Relaxed structures: Ta6Co7

Films of Ta6Co7 with (10-11) faces were cut to different thicknesses. Each has the bulk's composition, and bare surfaces. The in-plane lattice was held at the bulk's, and all atoms relaxed.

The (10-11) surface of Ta6Co7 (R-3m), 4.1 Å film, relaxed in r2SCAN:
13
Lattice="9.0838 -0.0013 0 -1.2802 4.651 0 0 0 16.6857" pbc="T T F"
Co 5.985 1.647 6.658
Ta 4.508 3.743 6.694
Ta 7.193 4.482 7.11
Ta 3.732 1.027 7.713
Co 1.062 1.543 8.068
Co 0.422 3.869 8.068
Co 7.804 2.148 8.343
Co 6.102 0.429 8.618
Co 5.462 2.754 8.618
Ta 2.792 3.27 8.973
Ta 7.135 4.466 9.575
Ta 2.016 0.555 9.991
Co 0.54 2.65 10.027

The (10-11) surface of Ta6Co7 (R-3m), 4.1 Å film, relaxed in PBEsol:
13
Lattice="9.048 0 0 -1.2745 4.6302 0 0 0 16.6857" pbc="T T F"
Co 5.983 1.647 6.685
Ta 4.478 3.723 6.712
Ta 7.144 4.457 7.107
Ta 3.722 1.024 7.719
Co 1.045 1.53 8.047
Co 0.406 3.851 8.047
Co 7.774 2.14 8.343
Co 6.093 0.429 8.639
Co 5.454 2.749 8.639
Ta 2.777 3.255 8.967
Ta 7.129 4.453 9.579
Ta 2.021 0.556 9.974
Co 0.516 2.633 10.001

The (10-11) surface of Ta6Co7 (R-3m), 8.2 Å film, relaxed in r2SCAN:
26
Lattice="9.0838 -0.0013 0 -1.2802 4.651 0 0 0 20.7919" pbc="T T F"
Co 6.014 1.655 6.646
Ta 4.43 3.721 6.683
Ta 7.091 4.453 7.173
Ta 3.671 1.01 7.646
Co 1.046 1.52 8.084
Co 0.396 3.88 8.084
Co 7.827 2.154 8.246
Co 6.145 0.443 8.647
Co 5.506 2.764 8.647
Ta 2.767 3.263 8.992
Ta 7.244 4.496 9.859
Co 0.364 2.602 10.041
Ta 2.018 0.555 10.218
Ta 4.507 1.24 10.574
Co 4.881 3.845 10.751
Ta 7.084 1.95 10.933
Ta 2.477 3.184 11.8
Co 0.38 1.353 12.144
Co -0.262 3.683 12.144
Co 6.501 4.291 12.546
Co 5.479 0.276 12.708
Co 4.848 2.566 12.708
Ta 2.853 0.785 13.146
Ta 7.237 1.992 13.619
Co 0.511 0.141 14.146
Ta 0.814 2.726 14.108

The (10-11) surface of Ta6Co7 (R-3m), 8.2 Å film, relaxed in PBEsol:
26
Lattice="9.048 0 0 -1.2745 4.6302 0 0 0 20.7919" pbc="T T F"
Co 5.986 1.648 6.669
Ta 4.41 3.704 6.7
Ta 7.053 4.432 7.176
Ta 3.658 1.007 7.657
Co 1.043 1.509 8.083
Co 0.394 3.868 8.083
Co 7.796 2.146 8.256
Co 6.13 0.444 8.67
Co 5.493 2.756 8.67
Ta 2.764 3.251 9.002
Ta 7.228 4.48 9.851
Co 0.361 2.59 10.035
Ta 2.012 0.554 10.221
Ta 4.487 1.235 10.571
Co 4.863 3.829 10.757
Ta 7.045 1.939 10.941
Ta 2.46 3.168 11.79
Co 0.369 1.345 12.122
Co -0.269 3.663 12.122
Co 6.477 4.273 12.536
Co 5.456 0.28 12.709
Co 4.83 2.552 12.709
Ta 2.841 0.782 13.135
Ta 7.219 1.987 13.616
Co 0.513 0.141 14.123
Ta 0.815 2.715 14.092

The (10-11) surface of Ta6Co7 (R-3m), 12.3 Å film, relaxed in r2SCAN:
39
Lattice="9.0838 -0.0013 0 -1.2802 4.651 0 0 0 24.898" pbc="T T F"
Co 6.01 1.654 6.647
Ta 4.431 3.721 6.697
Ta 7.083 4.451 7.143
Ta 3.683 1.014 7.637
Co 1.037 1.521 8.054
Co 0.389 3.875 8.054
Co 7.815 2.151 8.259
Co 6.148 0.451 8.665
Co 5.513 2.758 8.665
Ta 2.745 3.257 8.976
Ta 7.203 4.484 9.807
Co 0.354 2.599 10.01
Ta 2.001 0.551 10.195
Ta 4.518 1.244 10.574
Co 4.848 3.836 10.763
Ta 7.117 1.959 11.026
Ta 2.449 3.176 11.771
Co 0.377 1.347 12.105
Co -0.267 3.687 12.105
Co 6.524 4.297 12.449
Co 5.512 0.258 12.793
Co 4.868 2.599 12.793
Ta 2.795 0.769 13.127
Ta 7.212 1.985 13.872
Co 0.396 0.109 14.135
Ta 0.727 2.702 14.324
Ta 3.244 3.395 14.703
Co 4.89 1.346 14.888
Ta 5.845 4.111 15.091
Ta 2.5 0.688 15.922
Co -0.268 1.187 16.233
Co -0.903 3.494 16.233
Co 6.513 1.793 16.639
Co 4.856 0.07 16.844
Co 4.208 2.425 16.844
Ta 1.561 2.931 17.261
Ta 5.966 4.144 17.755
Ta 0.814 0.224 18.201
Co 8.318 2.29 18.251

The (10-11) surface of Ta6Co7 (R-3m), 12.3 Å film, relaxed in PBEsol:
39
Lattice="9.048 0 0 -1.2745 4.6302 0 0 0 24.898" pbc="T T F"
Co 5.985 1.647 6.68
Ta 4.409 3.704 6.721
Ta 7.045 4.43 7.166
Ta 3.669 1.01 7.657
Co 1.032 1.51 8.066
Co 0.385 3.861 8.066
Co 7.784 2.143 8.28
Co 6.132 0.45 8.694
Co 5.498 2.752 8.694
Ta 2.742 3.245 8.993
Ta 7.193 4.47 9.824
Co 0.351 2.587 10.021
Ta 2 0.55 10.204
Ta 4.497 1.238 10.581
Co 4.826 3.819 10.771
Ta 7.074 1.947 11.028
Ta 2.432 3.16 11.77
Co 0.376 1.344 12.104
Co -0.264 3.668 12.104
Co 6.499 4.279 12.449
Co 5.489 0.261 12.794
Co 4.849 2.585 12.794
Ta 2.792 0.769 13.128
Ta 7.199 1.982 13.87
Co 0.399 0.11 14.127
Ta 0.727 2.691 14.317
Ta 3.225 3.378 14.694
Co 4.873 1.341 14.877
Ta 5.805 4.088 15.074
Ta 2.482 0.683 15.905
Co -0.274 1.177 16.204
Co -0.907 3.479 16.204
Co 6.489 1.786 16.618
Co 4.84 0.067 16.832
Co 4.192 2.419 16.832
Ta 1.556 2.919 17.241
Ta 5.953 4.129 17.732
Ta 0.815 0.224 18.177
Co 8.288 2.281 18.218
